Relaxed surfaces of HfTi5C6 (C2/m)

Miller indices refer to the conventional cell with roughly a = 5.4 Å, b = 9.3 Å, c = 5.4 Å, beta = 109.5°. A slab's termination, or an adsorbate's site, needn't be the most stable one. Unless it was free, the lattice is the bulk crystal's, which may come from another functional.

A (10-1) slab (30 C, 5 Hf and 25 Ti atoms), relaxed in r2SCAN:
60
Lattice="6.2036 0 0 0 9.3061 0 0 0 23.855" pbc="T T F"
C 3.093 0 7.495
C 3.139 3.066 7.534
C 6.171 3.061 7.526
Hf 1.552 4.653 7.53
C 3.139 6.24 7.534
C 6.171 6.245 7.526
C 0.008 0 7.554
Ti 1.542 1.531 7.641
Ti 4.662 1.55 7.641
Ti 4.653 4.653 7.639
Ti 1.542 7.776 7.641
Ti 4.662 7.756 7.641
C 1.523 1.584 9.727
C 4.685 1.581 9.732
Ti 0.009 3.101 9.748
Ti 3.095 3.108 9.744
C 1.556 4.653 9.734
C 4.65 4.653 9.684
Ti 0.009 6.205 9.748
Ti 3.095 6.198 9.744
C 1.523 7.722 9.727
C 4.685 7.725 9.732
Hf 3.105 0 9.76
Ti 6.202 0 9.755
C 6.202 0 11.882
Ti 1.553 1.559 11.928
Ti 4.654 1.556 11.928
C 0.032 3.074 11.928
C 3.073 3.074 11.927
Ti 1.553 4.653 11.928
Hf 4.654 4.653 11.928
C 0.032 6.232 11.928
C 3.073 6.232 11.927
Ti 1.553 7.747 11.928
Ti 4.654 7.75 11.928
C 3.107 0 11.973
Hf 0 0 14.095
Ti 3.106 0 14.1
C 1.582 1.584 14.128
C 4.624 1.581 14.123
Ti 0.01 3.108 14.111
Ti 3.097 3.101 14.107
C 1.549 4.653 14.121
Ti 0.01 6.198 14.111
Ti 3.097 6.205 14.107
C 1.582 7.722 14.128
C 4.624 7.725 14.123
C 4.659 4.653 14.171
Ti 1.563 1.531 16.214
Ti 4.647 1.55 16.214
Ti 4.656 4.653 16.216
Ti 1.563 7.776 16.214
Ti 4.647 7.756 16.214
C 3.097 0 16.301
C 3.137 3.061 16.329
C 6.17 3.066 16.321
Hf 1.553 4.653 16.325
C 3.137 6.245 16.329
C 6.17 6.24 16.321
C 0.012 0 16.361

A (131) slab (30 C, 5 Hf and 25 Ti atoms), relaxed in r2SCAN:
60
Lattice="6.9357 0 0 2.7732 8.324 0 0 0 23.8593" pbc="T T F"
C 6.945 0.052 7.517
C 2.784 1.391 7.5
C 1.371 4.113 7.528
C 4.209 5.527 7.525
Hf 2.079 6.243 7.523
C 6.889 6.955 7.532
Ti 4.858 0.718 7.646
Ti 7.618 2.086 7.643
C 5.547 2.773 7.561
Ti 3.485 3.454 7.648
Ti 6.224 4.838 7.641
Ti 4.873 7.635 7.641
C 4.897 0.68 9.73
C 7.589 2.096 9.735
C 3.476 3.51 9.73
Ti 1.392 4.17 9.747
C 6.244 4.855 9.689
Ti 4.152 5.551 9.748
C 2.081 6.242 9.731
Ti 6.944 6.934 9.745
C 4.844 7.591 9.725
Ti 9.702 8.318 9.75
Hf 2.773 1.389 9.765
Ti 5.555 2.773 9.76
Ti 4.855 0.694 11.93
Ti 7.629 2.083 11.93
C 5.538 2.736 11.936
C 1.429 4.149 11.93
Hf 6.242 4.856 11.93
C 4.119 5.563 11.93
Ti 2.085 6.24 11.909
C 6.945 6.976 11.924
Ti 4.855 7.629 11.929
C 2.775 8.323 11.88
C 2.773 1.389 11.98
Ti 3.462 3.472 11.951
C 4.813 0.708 14.129
Ti 2.781 1.394 14.109
C 7.64 2.121 14.134
Ti 5.54 2.778 14.114
C 3.467 3.47 14.128
Ti 1.396 4.16 14.111
Ti 4.156 5.542 14.113
C 2.072 6.202 14.129
Ti 6.928 6.939 14.1
C 4.895 7.615 14.124
Hf 2.774 8.323 14.094
C 6.239 4.857 14.17
Ti 4.852 0.67 16.214
Ti 7.61 2.077 16.218
Ti 6.259 4.874 16.218
Ti 8.999 6.258 16.212
Ti 4.866 7.626 16.217
C 2.765 1.336 16.342
C 5.594 2.757 16.327
Hf 3.468 3.469 16.336
C 8.275 4.185 16.334
C 4.177 5.598 16.331
C 6.937 6.939 16.298
C 9.7 8.321 16.36
